Relaxed structures from a DFT study of Al on Ni's site at the 1/2⟨110⟩ edge dislocation in Ni (Fm-3m)

They can include metastable forms and reference structures, such as a clean host or a free molecule. Learned potentials proposed many of the starting structures, and made any amorphous part.

The defect in the dipole's cell (AlNi743, net moment 476.2 μB), relaxed in RPBE with the first 504 atoms held:
744
Lattice="39.1815 0 0 0.065 24.6281 2.177 0 0 8.7077" pbc="T T T"
Ni 5.108 1.244 0.644
Ni 7.734 1.296 0.631
Ni 10.379 1.299 0.629
Ni 13.014 1.258 0.639
Ni 28.683 6.847 0.636
Ni 23.668 6.92 0.636
Ni 26.174 6.865 0.636
Ni 31.193 6.863 0.636
Ni 33.701 6.915 0.635
Ni 21.172 7.009 0.636
Ni 36.202 7.001 0.634
Ni 18.698 7.128 0.649
Ni 38.684 7.111 0.64
Ni 33.866 0.796 0.716
Ni 36.464 0.9 0.699
Ni 39.068 1.021 0.682
Ni 2.495 1.144 0.663
Ni 15.633 1.165 0.658
Ni 1.95 7.242 0.672
Ni 16.267 7.271 0.694
Ni 4.35 7.377 0.751
Ni 13.881 7.39 0.792
Ni 6.726 7.414 0.866
Ni 9.112 7.386 0.933
Ni 11.504 7.396 0.901
Ni 17.029 3.124 1.344
Ni 3.725 3.226 1.322
Ni 14.4 3.247 1.309
Ni 6.372 3.305 1.284
Ni 9.052 3.316 1.261
Ni 11.738 3.307 1.273
Ni 32.53 2.794 1.404
Ni 35.106 2.874 1.392
Ni 37.691 2.981 1.375
Ni 1.107 3.103 1.352
Ni 24.971 8.947 1.364
Ni 27.45 8.913 1.356
Ni 29.931 8.911 1.356
Ni 32.411 8.943 1.363
Ni 22.498 9.021 1.375
Ni 34.887 9.013 1.372
Ni 20.04 9.131 1.393
Ni 37.35 9.117 1.386
Ni 0.614 9.246 1.412
Ni 17.6 9.268 1.424
Ni 34.765 15.207 1.408
Ni 3.046 9.382 1.454
Ni 15.171 9.404 1.471
Ni 5.475 9.473 1.51
Ni 12.743 9.474 1.529
Ni 37.196 15.342 1.452
Ni 0.458 15.472 1.48
Ni 2.919 15.581 1.495
Ni 15.308 15.595 1.495
Ni 5.393 15.655 1.505
Ni 7.874 15.692 1.512
Ni 10.355 15.694 1.513
Ni 12.835 15.663 1.506
Ni 7.901 9.487 1.557
Ni 10.321 9.48 1.565
Ni 7.706 5.32 1.839
Ni 10.4 5.315 1.826
Ni 4.979 5.29 1.928
Ni 13.115 5.297 1.888
Ni 18.449 5.08 2.047
Ni 2.304 5.186 2.016
Ni 15.824 5.208 1.991
Ni 26.131 4.813 2.101
Ni 28.675 4.793 2.104
Ni 31.219 4.811 2.102
Ni 23.583 4.872 2.093
Ni 33.765 4.868 2.095
Ni 21.026 4.964 2.076
Ni 36.318 4.956 2.081
Ni 38.884 5.065 2.058
Ni 31.156 10.986 2.083
Ni 33.618 11.035 2.101
Ni 36.073 11.129 2.122
Ni 38.519 11.255 2.146
Ni 6.521 23.87 2.143
Ni 9.123 23.899 2.14
Ni 11.729 23.88 2.143
Ni 1.777 11.389 2.175
Ni 16.441 11.41 2.183
Ni 4.22 11.498 2.208
Ni 13.998 11.509 2.219
Ni 6.668 11.551 2.242
Ni 35.863 17.345 2.189
Ni 38.304 17.478 2.225
Ni 1.602 17.592 2.234
Ni 4.101 17.68 2.233
Ni 6.608 17.737 2.232
Ni 11.627 17.743 2.233
Ni 14.134 17.693 2.233
Ni 9.118 17.758 2.233
Ni 35.293 23.446 2.207
Ni 37.903 23.568 2.189
Ni 1.325 23.69 2.171
Ni 3.924 23.797 2.155
Ni 14.329 23.814 2.152
Ni 9.111 11.559 2.261
Ni 11.552 11.55 2.251
Ni 1.19 1.083 2.85
Ni 3.801 1.199 2.83
Ni 14.324 1.217 2.825
Ni 6.419 1.277 2.813
Ni 9.055 1.302 2.806
Ni 11.7 1.285 2.81
Ni 29.938 6.85 2.813
Ni 24.92 6.888 2.813
Ni 27.428 6.852 2.813
Ni 32.447 6.885 2.813
Ni 22.418 6.961 2.812
Ni 34.953 6.954 2.812
Ni 19.931 7.065 2.817
Ni 37.446 7.053 2.812
Ni 0.732 7.174 2.829
Ni 17.476 7.196 2.843
Ni 34.812 13.142 2.85
Ni 35.164 0.845 2.885
Ni 37.765 0.959 2.868
Ni 3.156 7.313 2.882
Ni 15.07 7.342 2.914
Ni 37.253 13.266 2.881
Ni 0.512 13.399 2.909
Ni 2.961 13.516 2.931
Ni 15.26 13.531 2.935
Ni 5.305 19.762 2.947
Ni 7.85 19.805 2.942
Ni 10.393 19.809 2.942
Ni 12.938 19.773 2.947
Ni 5.539 7.412 2.986
Ni 12.693 7.405 3.028
Ni 5.42 13.593 2.951
Ni 7.882 13.627 2.967
Ni 10.342 13.628 2.97
Ni 12.802 13.6 2.956
Ni 36.792 19.465 3.01
Ni 0.195 19.583 2.977
Ni 2.755 19.685 2.958
Ni 7.917 7.398 3.088
Ni 10.31 7.385 3.107
Ni 7.709 3.316 3.446
Ni 10.396 3.313 3.439
Ni 38.988 3.041 3.541
Ni 18.335 3.058 3.535
Ni 2.413 3.166 3.515
Ni 15.718 3.189 3.505
Ni 5.044 3.275 3.48
Ni 13.074 3.287 3.467
Ni 26.21 8.926 3.536
Ni 28.69 8.908 3.532
Ni 31.171 8.923 3.536
Ni 23.733 8.979 3.546
Ni 33.65 8.973 3.544
Ni 31.243 2.767 3.585
Ni 33.817 2.83 3.576
Ni 36.397 2.925 3.561
Ni 21.267 9.072 3.56
Ni 36.121 9.061 3.555
Ni 18.818 9.197 3.583
Ni 38.576 9.179 3.574
Ni 1.832 9.315 3.608
Ni 16.385 9.34 3.623
Ni 35.98 15.273 3.609
Ni 38.416 15.409 3.645
Ni 3.975 21.765 3.647
Ni 6.55 21.832 3.638
Ni 11.697 21.841 3.638
Ni 14.274 21.78 3.647
Ni 9.123 21.859 3.636
Ni 4.26 9.437 3.658
Ni 13.957 9.45 3.677
Ni 6.689 9.487 3.714
Ni 9.111 9.482 3.743
Ni 11.531 9.481 3.729
Ni 1.686 15.53 3.666
Ni 4.155 15.623 3.677
Ni 14.072 15.634 3.678
Ni 6.633 15.678 3.686
Ni 9.115 15.697 3.69
Ni 11.595 15.683 3.687
Ni 35.373 21.423 3.711
Ni 37.983 21.548 3.684
Ni 1.394 21.666 3.663
Ni 9.055 5.318 4.001
Ni 11.751 5.312 4.023
Ni 6.346 5.315 4.052
Ni 14.48 5.262 4.12
Ni 19.742 5.019 4.241
Ni 37.598 5.008 4.248
Ni 0.997 5.125 4.218
Ni 17.145 5.144 4.201
Ni 3.63 5.245 4.156
Ni 24.858 4.838 4.275
Ni 27.404 4.798 4.28
Ni 29.947 4.797 4.28
Ni 32.491 4.835 4.277
Ni 22.306 4.915 4.263
Ni 35.04 4.909 4.266
Ni 32.387 11.005 4.269
Ni 34.847 11.077 4.288
Ni 37.297 11.19 4.31
Ni 0.557 11.322 4.337
Ni 17.661 11.343 4.344
Ni 34.66 17.274 4.329
Ni 2.625 23.747 4.339
Ni 5.222 23.839 4.325
Ni 15.63 23.765 4.337
Ni 7.821 23.89 4.318
Ni 10.426 23.895 4.318
Ni 13.029 23.852 4.323
Ni 2.998 11.449 4.368
Ni 5.444 11.532 4.402
Ni 12.774 11.536 4.413
Ni 15.22 11.467 4.377
Ni 7.89 11.559 4.431
Ni 10.331 11.557 4.436
Ni 37.078 17.414 4.389
Ni 0.359 17.538 4.409
Ni 2.849 17.64 4.411
Ni 5.354 17.713 4.409
Ni 12.881 17.723 4.41
Ni 7.863 17.752 4.409
Ni 10.373 17.755 4.41
Ni 33.986 23.393 4.394
Ni 36.598 23.506 4.375
Ni 39.206 23.63 4.357
Ni 39.068 1.021 5.036
Ni 2.495 1.144 5.017
Ni 5.109 1.244 4.998
Ni 15.633 1.165 5.012
Ni 7.734 1.296 4.985
Ni 10.379 1.299 4.983
Ni 13.014 1.258 4.993
Ni 28.683 6.847 4.99
Ni 23.668 6.92 4.989
Ni 26.174 6.865 4.99
Ni 31.193 6.863 4.99
Ni 33.701 6.915 4.989
Ni 21.172 7.009 4.99
Ni 36.202 7.001 4.988
Ni 18.698 7.128 5.003
Ni 38.684 7.111 4.994
Ni 1.95 7.242 5.026
Ni 16.267 7.271 5.048
Ni 33.589 13.097 5.01
Ni 36.033 13.2 5.043
Ni 33.866 0.796 5.069
Ni 36.464 0.9 5.053
Ni 4.35 7.376 5.105
Ni 13.881 7.39 5.146
Ni 38.473 13.333 5.073
Ni 1.735 13.461 5.097
Ni 4.189 13.56 5.118
Ni 6.651 13.615 5.137
Ni 9.112 13.63 5.148
Ni 11.572 13.618 5.142
Ni 14.032 13.571 5.123
Ni 1.477 19.636 5.143
Ni 4.031 19.727 5.128
Ni 14.212 19.741 5.128
Ni 6.578 19.788 5.12
Ni 9.122 19.812 5.119
Ni 11.665 19.796 5.121
Ni 6.726 7.414 5.22
Ni 35.48 19.403 5.214
Ni 38.089 19.525 5.168
Ni 9.112 7.386 5.287
Ni 11.504 7.395 5.255
Ni 6.372 3.305 5.638
Ni 9.051 3.316 5.615
Ni 11.738 3.307 5.626
Ni 35.106 2.874 5.746
Ni 37.691 2.981 5.728
Ni 1.107 3.103 5.706
Ni 17.029 3.124 5.698
Ni 3.725 3.226 5.675
Ni 14.4 3.247 5.663
Ni 24.971 8.947 5.717
Ni 27.45 8.913 5.71
Ni 29.931 8.911 5.71
Ni 32.411 8.943 5.716
Ni 22.498 9.021 5.729
Ni 34.887 9.013 5.726
Ni 20.04 9.131 5.746
Ni 37.35 9.117 5.739
Ni 32.53 2.794 5.758
Ni 0.614 9.246 5.765
Ni 17.6 9.268 5.778
Ni 3.046 9.382 5.808
Ni 15.171 9.404 5.825
Ni 34.765 15.207 5.761
Ni 37.196 15.342 5.806
Ni 0.458 15.472 5.834
Ni 2.919 15.581 5.849
Ni 15.308 15.595 5.849
Ni 0.1 21.609 5.85
Ni 2.686 21.719 5.832
Ni 5.263 21.803 5.819
Ni 12.985 21.815 5.818
Ni 7.837 21.851 5.813
Ni 10.41 21.855 5.814
Ni 5.475 9.473 5.864
Ni 7.901 9.487 5.911
Ni 10.321 9.48 5.919
Ni 12.743 9.474 5.883
Ni 5.393 15.655 5.858
Ni 7.874 15.692 5.866
Ni 10.355 15.694 5.867
Ni 12.835 15.663 5.86
Ni 36.681 21.485 5.874
Ni 7.706 5.32 6.193
Ni 10.4 5.315 6.18
Ni 13.115 5.297 6.241
Ni 15.824 5.208 6.345
Ni 4.98 5.29 6.282
Ni 23.583 4.872 6.447
Ni 33.765 4.868 6.449
Ni 21.026 4.964 6.43
Ni 36.318 4.956 6.435
Ni 18.449 5.08 6.401
Ni 38.884 5.065 6.412
Ni 2.304 5.186 6.37
Ni 31.156 10.986 6.437
Ni 26.131 4.813 6.455
Ni 28.675 4.793 6.458
Ni 31.219 4.811 6.456
Ni 33.618 11.035 6.455
Ni 36.073 11.129 6.476
Ni 38.519 11.255 6.5
Ni 1.777 11.389 6.529
Ni 16.441 11.41 6.537
Ni 35.863 17.345 6.543
Ni 37.903 23.568 6.542
Ni 1.325 23.69 6.525
Ni 3.924 23.797 6.508
Ni 14.329 23.814 6.506
Ni 6.521 23.87 6.497
Ni 9.123 23.899 6.494
Ni 11.729 23.88 6.496
Ni 4.22 11.498 6.562
Ni 13.998 11.509 6.572
Ni 6.668 11.551 6.596
Ni 9.111 11.559 6.614
Ni 11.552 11.55 6.605
Ni 38.304 17.478 6.579
Ni 1.602 17.592 6.588
Ni 4.101 17.68 6.587
Ni 6.608 17.737 6.586
Ni 11.627 17.743 6.587
Ni 14.134 17.693 6.587
Ni 9.118 17.758 6.587
Ni 35.293 23.446 6.561
Ni 35.164 0.845 7.239
Ni 37.765 0.959 7.222
Ni 1.19 1.083 7.204
Ni 3.801 1.199 7.184
Ni 14.324 1.217 7.179
Ni 6.419 1.277 7.167
Ni 9.056 1.302 7.16
Ni 11.699 1.285 7.164
Ni 29.938 6.85 7.167
Ni 24.92 6.888 7.167
Ni 27.428 6.852 7.167
Ni 32.447 6.885 7.167
Ni 22.418 6.961 7.166
Ni 34.953 6.954 7.166
Ni 19.931 7.065 7.171
Ni 37.446 7.053 7.167
Ni 0.732 7.174 7.183
Ni 17.476 7.196 7.197
Ni 3.156 7.313 7.236
Ni 34.812 13.142 7.204
Ni 37.253 13.266 7.235
Ni 15.07 7.342 7.268
Ni 5.539 7.412 7.34
Ni 0.512 13.399 7.263
Ni 2.961 13.516 7.285
Ni 15.26 13.531 7.289
Ni 5.42 13.593 7.305
Ni 7.882 13.627 7.321
Ni 10.342 13.628 7.324
Ni 12.802 13.6 7.31
Ni 0.195 19.583 7.331
Ni 2.755 19.685 7.312
Ni 5.305 19.762 7.3
Ni 7.85 19.805 7.296
Ni 10.393 19.809 7.296
Ni 12.938 19.773 7.301
Ni 7.917 7.398 7.442
Ni 12.694 7.405 7.382
Ni 36.792 19.465 7.364
Ni 10.31 7.385 7.461
Ni 5.044 3.275 7.834
Ni 7.709 3.316 7.8
Ni 10.396 3.314 7.793
Ni 13.074 3.287 7.821
Ni 31.243 2.767 7.939
Ni 33.817 2.83 7.93
Ni 36.397 2.925 7.915
Ni 38.988 3.041 7.895
Ni 18.335 3.058 7.889
Ni 2.413 3.167 7.869
Ni 15.718 3.19 7.859
Ni 26.21 8.926 7.89
Ni 28.69 8.908 7.886
Ni 31.171 8.923 7.89
Ni 23.733 8.979 7.9
Ni 33.65 8.973 7.898
Ni 21.267 9.072 7.914
Ni 36.121 9.061 7.909
Ni 18.818 9.197 7.937
Ni 38.576 9.179 7.928
Ni 1.832 9.315 7.962
Ni 16.385 9.34 7.977
Ni 4.26 9.437 8.012
Ni 13.957 9.45 8.031
Ni 35.98 15.273 7.963
Ni 38.416 15.409 7.999
Ni 1.686 15.53 8.02
Ni 4.155 15.623 8.031
Ni 14.072 15.634 8.032
Ni 6.633 15.678 8.04
Ni 9.115 15.697 8.045
Ni 11.595 15.683 8.042
Ni 37.984 21.548 8.038
Ni 1.394 21.666 8.017
Ni 3.975 21.765 8.001
Ni 6.55 21.832 7.992
Ni 11.697 21.841 7.992
Ni 14.274 21.78 8.001
Ni 9.123 21.859 7.99
Ni 6.689 9.487 8.068
Ni 9.111 9.482 8.098
Ni 11.531 9.481 8.083
Ni 35.373 21.423 8.065
Ni 6.346 5.315 8.406
Ni 9.054 5.318 8.355
Ni 11.751 5.312 8.377
Ni 3.63 5.245 8.51
Ni 14.48 5.262 8.474
Ni 24.858 4.838 8.629
Ni 27.404 4.798 8.634
Ni 29.947 4.797 8.635
Ni 32.491 4.835 8.631
Ni 22.306 4.915 8.617
Ni 35.04 4.909 8.62
Ni 19.742 5.019 8.595
Ni 37.598 5.008 8.602
Ni 0.997 5.125 8.572
Ni 17.145 5.144 8.556
Ni 32.387 11.005 8.623
Ni 34.847 11.077 8.642
Ni 37.297 11.19 8.664
Ni 0.557 11.322 8.691
Ni 17.661 11.343 8.698
Ni 2.998 11.449 8.722
Ni 15.22 11.467 8.731
Ni 34.66 17.274 8.683
Ni 37.078 17.414 8.743
Ni 33.986 23.393 8.749
Ni 36.598 23.506 8.729
Ni 39.206 23.63 8.711
Ni 2.625 23.747 8.694
Ni 5.222 23.839 8.679
Ni 15.63 23.765 8.691
Ni 7.821 23.89 8.672
Ni 10.426 23.895 8.672
Ni 13.029 23.852 8.677
Ni 5.444 11.532 8.757
Ni 12.774 11.536 8.767
Ni 7.89 11.559 8.785
Ni 10.331 11.557 8.79
Ni 0.359 17.538 8.763
Ni 2.85 17.64 8.765
Ni 5.354 17.713 8.763
Ni 12.881 17.723 8.764
Ni 7.863 17.752 8.763
Ni 10.373 17.755 8.764
Ni 33.589 13.097 9.364
Ni 36.033 13.2 9.397
Ni 38.473 13.333 9.427
Ni 1.735 13.461 9.452
Ni 4.189 13.56 9.472
Ni 6.651 13.615 9.491
Ni 9.112 13.63 9.502
Ni 11.572 13.618 9.496
Ni 14.032 13.571 9.477
Ni 38.089 19.525 9.522
Ni 1.477 19.636 9.497
Ni 4.031 19.727 9.482
Ni 14.212 19.741 9.482
Ni 6.578 19.788 9.475
Ni 9.121 19.812 9.473
Ni 11.665 19.796 9.475
Ni 35.48 19.403 9.569
Ni 36.681 21.485 10.228
Ni 0.1 21.609 10.204
Ni 2.686 21.719 10.186
Ni 5.263 21.803 10.173
Ni 12.985 21.815 10.173
Ni 7.837 21.851 10.168
Ni 10.41 21.855 10.168
Ni 26.06 0.732 0.724
Ni 28.668 0.709 0.729
Ni 31.27 0.73 0.727
Ni 23.46 0.803 0.713
Ni 20.857 0.911 0.698
Ni 18.247 1.039 0.679
Ni 25.067 15.134 1.346
Ni 24.807 2.796 1.403
Ni 27.382 2.753 1.408
Ni 29.956 2.752 1.409
Ni 22.227 2.881 1.39
Ni 19.637 2.994 1.37
Ni 32.335 15.127 1.351
Ni 22.638 15.207 1.405
Ni 20.21 15.354 1.45
Ni 17.767 15.489 1.479
Ni 28.703 17.22 1.933
Ni 26.312 17.212 1.977
Ni 31.091 17.193 1.991
Ni 23.775 11.041 2.103
Ni 26.235 10.99 2.083
Ni 28.695 10.974 2.074
Ni 21.321 11.139 2.126
Ni 23.927 17.207 2.1
Ni 33.467 17.216 2.103
Ni 18.879 11.273 2.152
Ni 21.543 17.352 2.185
Ni 19.106 17.494 2.223
Ni 16.631 17.608 2.233
Ni 27.419 23.321 2.242
Ni 30.055 23.31 2.239
Ni 24.773 23.357 2.225
Ni 32.68 23.352 2.227
Ni 22.147 23.462 2.209
Ni 19.538 23.583 2.187
Ni 16.93 23.71 2.169
Ni 16.941 1.103 2.846
Ni 27.478 13.049 2.788
Ni 29.919 13.046 2.789
Ni 25.034 13.071 2.814
Ni 32.365 13.067 2.815
Ni 27.362 0.712 2.903
Ni 29.969 0.713 2.906
Ni 24.76 0.759 2.896
Ni 32.568 0.758 2.899
Ni 22.16 0.852 2.883
Ni 19.553 0.974 2.865
Ni 22.587 13.147 2.851
Ni 20.148 13.279 2.883
Ni 17.709 13.417 2.911
Ni 20.636 19.478 3.013
Ni 18.047 19.6 2.978
Ni 15.487 19.701 2.958
Ni 23.29 19.35 3.099
Ni 34.15 19.347 3.077
Ni 26.042 19.297 3.212
Ni 28.731 19.289 3.222
Ni 31.432 19.288 3.182
Ni 26.279 15.126 3.497
Ni 28.699 15.124 3.478
Ni 31.121 15.117 3.502
Ni 28.669 2.746 3.586
Ni 23.518 2.835 3.574
Ni 26.095 2.769 3.583
Ni 20.934 2.934 3.557
Ni 23.853 15.153 3.559
Ni 33.55 15.156 3.557
Ni 21.426 15.281 3.607
Ni 18.991 15.424 3.644
Ni 16.54 15.546 3.665
Ni 24.71 21.323 3.747
Ni 32.741 21.321 3.747
Ni 22.064 21.431 3.711
Ni 19.452 21.563 3.684
Ni 16.856 21.684 3.663
Ni 27.394 21.296 3.782
Ni 30.074 21.29 3.78
Ni 27.504 17.22 4.119
Ni 29.898 17.211 4.127
Ni 25.121 17.198 4.21
Ni 32.279 17.189 4.222
Ni 25.004 11.01 4.269
Ni 27.465 10.979 4.253
Ni 29.925 10.977 4.254
Ni 22.547 11.084 4.291
Ni 20.099 11.204 4.315
Ni 22.743 17.276 4.323
Ni 20.332 17.426 4.386
Ni 17.873 17.554 4.407
Ni 15.384 17.654 4.41
Ni 26.089 23.324 4.406
Ni 28.733 23.306 4.419
Ni 31.369 23.324 4.412
Ni 23.462 23.397 4.39
Ni 20.845 23.518 4.376
Ni 18.234 23.648 4.355
Ni 18.248 1.038 5.032
Ni 28.699 13.046 4.961
Ni 23.81 13.101 5.01
Ni 26.257 13.057 4.975
Ni 31.141 13.051 4.977
Ni 21.367 13.21 5.044
Ni 26.06 0.731 5.078
Ni 28.665 0.706 5.081
Ni 31.269 0.73 5.08
Ni 23.46 0.802 5.067
Ni 20.858 0.91 5.051
Ni 18.929 13.349 5.075
Ni 16.486 13.479 5.1
Ni 16.766 19.654 5.144
Ni 21.938 19.411 5.218
Ni 19.335 19.541 5.17
Ni 24.662 19.311 5.328
Ni 32.795 19.307 5.308
Ni 27.404 19.29 5.399
Ni 30.078 19.285 5.389
Ni 22.227 2.881 5.743
Ni 19.637 2.994 5.724
Ni 25.068 15.133 5.703
Ni 27.491 15.124 5.659
Ni 29.911 15.119 5.661
Ni 32.335 15.127 5.705
Ni 24.807 2.797 5.756
Ni 27.382 2.752 5.762
Ni 29.956 2.751 5.763
Ni 22.638 15.212 5.761
Ni 20.209 15.354 5.804
Ni 17.768 15.489 5.833
Ni 15.563 21.736 5.831
Ni 26.046 21.297 5.941
Ni 31.412 21.297 5.943
Ni 23.383 21.366 5.902
Ni 34.061 21.365 5.905
Ni 20.756 21.498 5.876
Ni 18.152 21.626 5.85
Ni 28.735 21.293 5.965
Ni 26.312 17.205 6.33
Ni 28.703 17.219 6.288
Ni 31.091 17.193 6.344
Ni 26.235 10.989 6.436
Ni 28.695 10.975 6.428
Ni 23.934 17.218 6.442
Ni 23.775 11.041 6.457
Ni 21.321 11.139 6.479
Ni 18.879 11.273 6.506
Ni 33.467 17.216 6.457
Ni 21.545 17.352 6.54
Ni 19.539 23.583 6.542
Ni 16.931 23.709 6.523
Ni 19.108 17.493 6.577
Ni 16.631 17.608 6.587
Ni 27.404 23.308 6.591
Ni 30.053 23.309 6.594
Ni 24.773 23.358 6.572
Ni 32.679 23.352 6.581
Ni 22.157 23.453 6.56
Ni 27.479 13.047 7.141
Ni 29.919 13.046 7.142
Ni 22.16 0.854 7.236
Ni 19.554 0.973 7.218
Ni 16.941 1.103 7.199
Ni 22.587 13.147 7.204
Ni 25.034 13.07 7.168
Ni 32.365 13.067 7.169
Ni 20.148 13.279 7.237
Ni 27.363 0.714 7.257
Ni 29.968 0.712 7.258
Ni 24.76 0.76 7.251
Ni 32.568 0.758 7.253
Ni 17.709 13.417 7.265
Ni 18.047 19.6 7.331
Ni 15.487 19.701 7.311
Ni 23.28 19.347 7.431
Ni 34.15 19.347 7.431
Ni 20.635 19.477 7.367
Ni 26.038 19.292 7.544
Ni 31.432 19.288 7.534
Ni 28.733 19.288 7.577
Ni 28.701 15.124 7.832
Ni 28.669 2.747 7.94
Ni 23.518 2.835 7.928
Ni 26.095 2.769 7.937
Ni 20.933 2.935 7.911
Ni 26.283 15.114 7.851
Ni 31.122 15.117 7.856
Ni 23.851 15.157 7.908
Ni 33.55 15.157 7.911
Ni 21.423 15.279 7.96
Ni 18.99 15.424 7.998
Ni 16.54 15.546 8.019
Ni 19.452 21.563 8.039
Ni 16.856 21.684 8.017
Ni 24.71 21.329 8.094
Ni 27.386 21.294 8.135
Ni 30.075 21.29 8.135
Ni 32.741 21.321 8.101
Ni 22.071 21.428 8.067
Ni 25.122 17.191 8.55
Ni 27.504 17.217 8.473
Ni 29.899 17.21 8.482
Ni 25.004 11.009 8.623
Ni 27.465 10.978 8.607
Ni 29.925 10.977 8.608
Ni 22.547 11.084 8.645
Ni 32.279 17.189 8.576
Ni 20.099 11.203 8.669
Ni 22.744 17.274 8.678
Ni 20.331 17.427 8.741
Ni 23.464 23.399 8.748
Ni 20.848 23.517 8.728
Ni 18.234 23.648 8.709
Ni 17.872 17.553 8.761
Ni 15.383 17.654 8.764
Ni 26.086 23.326 8.764
Ni 28.73 23.305 8.77
Ni 31.369 23.324 8.765
Ni 28.698 13.046 9.315
Ni 26.257 13.054 9.33
Ni 31.141 13.051 9.331
Ni 23.81 13.102 9.363
Ni 21.367 13.208 9.398
Ni 18.929 13.35 9.428
Ni 16.486 13.479 9.454
Ni 19.328 19.541 9.523
Ni 16.765 19.654 9.497
Ni 21.935 19.41 9.57
Al 24.67 19.307 9.686
Ni 27.406 19.293 9.748
Ni 30.085 19.286 9.743
Ni 32.796 19.307 9.661
Ni 27.489 15.125 10.012
Ni 29.91 15.119 10.016
Ni 20.755 21.497 10.228
Ni 18.15 21.627 10.204
Ni 15.563 21.736 10.185
Ni 26.058 21.315 10.304
Ni 28.735 21.293 10.316
Ni 31.413 21.298 10.297
Ni 23.379 21.376 10.263
Ni 34.061 21.366 10.259
